Relaxed structures: Pmc21 AlGaN2(100) [wurtzite (11-20)] on Fm-3m LaN(100)

1 cell of AlGaN2(100) on 2 of LaN(100), with [010] along [001]; the film is strained by +4.0% and −2.7% in the plane and +0.1% along its normal. The learned potential PET-MAD placed the film on the substrate, for up to three pairs of terminations. DFT then relaxed up to 6 Å on each side of the interface, with the rest of the substrate held and the rest of the film rigid, and the same atoms of each slab alone.

The interface (12 Al, 12 Ga, 18 La and 42 N atoms), relaxed in r2SCAN+rVV10:
84
Lattice="3.7406 3.7406 0 -3.7406 3.7406 0 0 0 53.76" pbc="T T F"
La 0.002 0.002 6.828
La 0.002 3.743 6.828
N -1.877 5.598 6.921
N 1.864 5.598 6.921
N -0.004 3.743 9.273
N 3.737 3.743 9.273
La -1.867 1.871 9.354
La -1.867 5.611 9.354
La 0 0 11.949
N -1.87 1.87 11.949
N 1.87 1.87 11.949
La 0 3.741 11.949
N 0 0 14.594
La -1.87 1.87 14.594
La 1.87 1.87 14.594
N 0 3.741 14.594
La 0 0 17.239
N -1.87 1.87 17.239
N 1.87 1.87 17.239
La 0 3.741 17.239
N 0 0 19.884
La -1.87 1.87 19.884
La 1.87 1.87 19.884
N 0 3.741 19.884
La 0 0 22.529
N -1.87 1.87 22.529
N 1.87 1.87 22.529
La 0 3.741 22.529
N 0.193 3.685 25.096
N 0.059 7.292 25.096
La 1.86 1.927 25.153
La 1.813 5.62 25.153
La -0.014 0.131 27.754
La -0.132 3.753 27.754
N -1.782 1.912 27.87
N -1.913 5.522 27.869
Al 2.014 2.301 29.782
Al 1.438 5.465 29.782
N 0.791 3.709 29.882
N 0.029 6.688 29.882
N -1.234 1.841 31.333
N -1.843 4.973 31.333
Ga 0.149 0.413 31.368
Ga -0.415 3.59 31.367
Al 2.05 2.301 32.913
N 0.719 3.694 32.938
Al 1.438 5.429 32.913
N 0.044 6.76 32.938
Ga 0.167 0.429 34.497
N -1.264 1.822 34.489
Ga -0.432 3.572 34.497
N -1.825 5.003 34.488
Al 2.055 2.308 36.062
N 0.71 3.689 36.062
Al 1.433 5.42 36.062
N 0.056 6.763 36.062
Ga 0.171 0.425 37.634
N -1.267 1.812 37.634
Ga -0.435 3.567 37.634
N -1.825 5.008 37.634
Al 2.055 2.308 39.206
N 0.71 3.689 39.206
Al 1.433 5.42 39.206
N 0.056 6.763 39.205
Ga 0.171 0.425 40.777
N -1.267 1.812 40.778
Ga -0.435 3.567 40.778
N -1.825 5.008 40.778
Al 2.055 2.308 42.345
N 0.706 3.684 42.347
Al 1.428 5.419 42.345
N 0.051 6.767 42.347
Ga 0.175 0.434 43.896
N -1.278 1.809 43.919
Ga -0.442 3.56 43.897
N -1.816 5.012 43.919
Al 2.077 2.315 45.52
N 0.711 3.673 45.498
Al 1.42 5.399 45.521
N 0.062 6.764 45.499
Ga 0.2 0.644 46.852
Ga -0.651 3.534 46.851
N -1.232 1.785 47.023
N -1.791 4.966 47.022

The strained slab of Pmc21 AlGaN2(100) [wurtzite (11-20)] alone (12 Al, 12 Ga and 24 N atoms), relaxed in r2SCAN+rVV10:
48
Lattice="3.7406 3.7406 0 -3.7406 3.7406 0 0 0 30.24" pbc="T T F"
N 0.736 3.667 6.489
N 0.07 6.741 6.489
Al 2.094 2.516 6.694
Al 1.221 5.383 6.695
Ga 0.183 0.435 8.008
Ga -0.438 3.554 8.007
N -1.264 1.818 8.058
N -1.822 5.001 8.058
Al 2.054 2.314 9.648
N 0.697 3.687 9.628
Al 1.424 5.423 9.649
N 0.05 6.78 9.628
Ga 0.165 0.432 11.2
N -1.27 1.822 11.207
Ga -0.437 3.573 11.2
N -1.827 5.008 11.207
Al 2.048 2.314 12.774
N 0.703 3.695 12.774
Al 1.425 5.426 12.775
N 0.049 6.769 12.774
Ga 0.163 0.43 14.346
N -1.274 1.817 14.347
Ga -0.442 3.572 14.346
N -1.833 5.013 14.346
Al 2.048 2.314 15.918
N 0.703 3.695 15.918
Al 1.425 5.426 15.919
N 0.049 6.769 15.918
Ga 0.163 0.43 17.49
N -1.274 1.817 17.49
Ga -0.442 3.572 17.49
N -1.833 5.013 17.49
Al 2.048 2.314 19.057
N 0.699 3.69 19.059
Al 1.421 5.424 19.057
N 0.044 6.772 19.059
Ga 0.167 0.44 20.609
N -1.286 1.815 20.631
Ga -0.449 3.566 20.609
N -1.823 5.018 20.632
Al 2.07 2.321 22.233
N 0.704 3.679 22.21
Al 1.413 5.405 22.233
N 0.055 6.77 22.211
Ga 0.193 0.65 23.565
Ga -0.658 3.54 23.563
N -1.239 1.791 23.735
N -1.799 4.971 23.734

The interface (12 Al, 12 Ga, 18 La and 42 N atoms), relaxed in r2SCAN+rVV10:
84
Lattice="3.7406 3.7406 0 -3.7406 3.7406 0 0 0 53.76" pbc="T T F"
La 0.002 0.002 6.792
La 0.002 3.743 6.792
N -1.877 5.598 6.886
N 1.864 5.598 6.886
N -0.004 3.743 9.238
N 3.737 3.743 9.238
La -1.867 1.871 9.319
La -1.867 5.611 9.319
La 0 0 11.914
N -1.87 1.87 11.914
N 1.87 1.87 11.914
La 0 3.741 11.914
N 0 0 14.559
La -1.87 1.87 14.559
La 1.87 1.87 14.559
N 0 3.741 14.559
La 0 0 17.204
N -1.87 1.87 17.204
N 1.87 1.87 17.204
La 0 3.741 17.204
N 0 0 19.849
La -1.87 1.87 19.849
La 1.87 1.87 19.849
N 0 3.741 19.849
La 0 0 22.494
N -1.87 1.87 22.494
N 1.87 1.87 22.494
La 0 3.741 22.494
La -1.888 1.921 25.108
La 1.817 1.885 25.109
N 0.061 3.597 25.074
N -3.59 3.685 25.074
La -0.013 3.844 27.723
La 3.634 3.75 27.723
N 1.855 5.528 27.749
N -1.79 5.623 27.751
Ga 1.484 1.72 29.763
Ga -1.723 2.254 29.763
N 0.054 3.012 29.913
N -3.016 3.683 29.913
N 1.931 4.839 31.326
N -1.102 5.547 31.326
Al 3.348 3.541 31.372
Al 0.196 4.129 31.372
Ga 1.462 1.68 32.906
Ga -1.683 2.275 32.906
N 0.064 3.106 32.947
N -3.109 3.672 32.947
Al 3.321 3.532 34.498
Al 0.203 4.159 34.497
N 1.941 4.876 34.486
N -1.142 5.538 34.486
Ga 1.456 1.678 36.064
Ga -1.679 2.277 36.063
N 0.066 3.119 36.064
N -3.117 3.664 36.064
Al 3.323 3.532 37.636
Al 0.206 4.161 37.635
N 1.947 4.875 37.635
N -1.139 5.542 37.636
Ga 1.456 1.678 39.208
Ga -1.679 2.277 39.207
N 0.066 3.119 39.207
N -3.117 3.664 39.208
Al 3.323 3.532 40.78
Al 0.206 4.161 40.779
N 1.947 4.875 40.779
N -1.139 5.542 40.779
Ga 1.459 1.677 42.348
Ga -1.675 2.28 42.347
N 0.074 3.112 42.345
N -3.11 3.667 42.344
Al 3.322 3.531 43.897
Al 0.211 4.162 43.898
N 1.947 4.887 43.92
N -1.145 5.535 43.92
Ga 1.461 1.66 45.538
Ga -1.659 2.281 45.537
N 0.076 3.101 45.489
N -3.101 3.667 45.488
Al 3.123 3.488 46.841
Al 0.255 4.358 46.843
N 1.972 4.841 47.049
N -1.096 5.511 47.049

The strained slab of Pmc21 AlGaN2(100) [wurtzite (11-20)] alone (12 Al, 12 Ga and 24 N atoms), relaxed in r2SCAN+rVV10:
48
Lattice="3.7406 3.7406 0 -3.7406 3.7406 0 0 0 30.24" pbc="T T F"
N 0.09 3.072 6.502
N -3.078 3.645 6.502
Ga 1.246 1.651 6.662
Ga -1.657 2.489 6.662
Al 3.311 3.514 7.999
Al 0.22 4.164 7.999
N 1.947 4.87 8.023
N -1.136 5.528 8.023
Ga 1.447 1.675 9.619
Ga -1.681 2.287 9.619
N 0.069 3.125 9.609
N -3.131 3.665 9.609
Al 3.317 3.532 11.176
Al 0.202 4.16 11.176
N 1.939 4.879 11.179
N -1.146 5.538 11.179
Ga 1.451 1.681 12.749
Ga -1.684 2.28 12.749
N 0.06 3.122 12.749
N -3.122 3.667 12.75
Al 3.318 3.535 14.322
Al 0.201 4.164 14.321
N 1.942 4.878 14.321
N -1.145 5.545 14.321
Ga 1.451 1.681 15.893
Ga -1.684 2.28 15.893
N 0.06 3.122 15.893
N -3.122 3.667 15.894
Al 3.318 3.535 17.466
Al 0.201 4.164 17.465
N 1.942 4.878 17.465
N -1.145 5.545 17.465
Ga 1.454 1.68 19.034
Ga -1.68 2.283 19.033
N 0.068 3.115 19.031
N -3.115 3.67 19.03
Al 3.317 3.534 20.583
Al 0.206 4.164 20.584
N 1.942 4.89 20.606
N -1.151 5.538 20.606
Ga 1.456 1.663 22.223
Ga -1.664 2.284 22.223
N 0.071 3.103 22.174
N -3.106 3.669 22.174
Al 3.118 3.491 23.527
Al 0.25 4.361 23.528
N 1.966 4.844 23.735
N -1.102 5.514 23.735
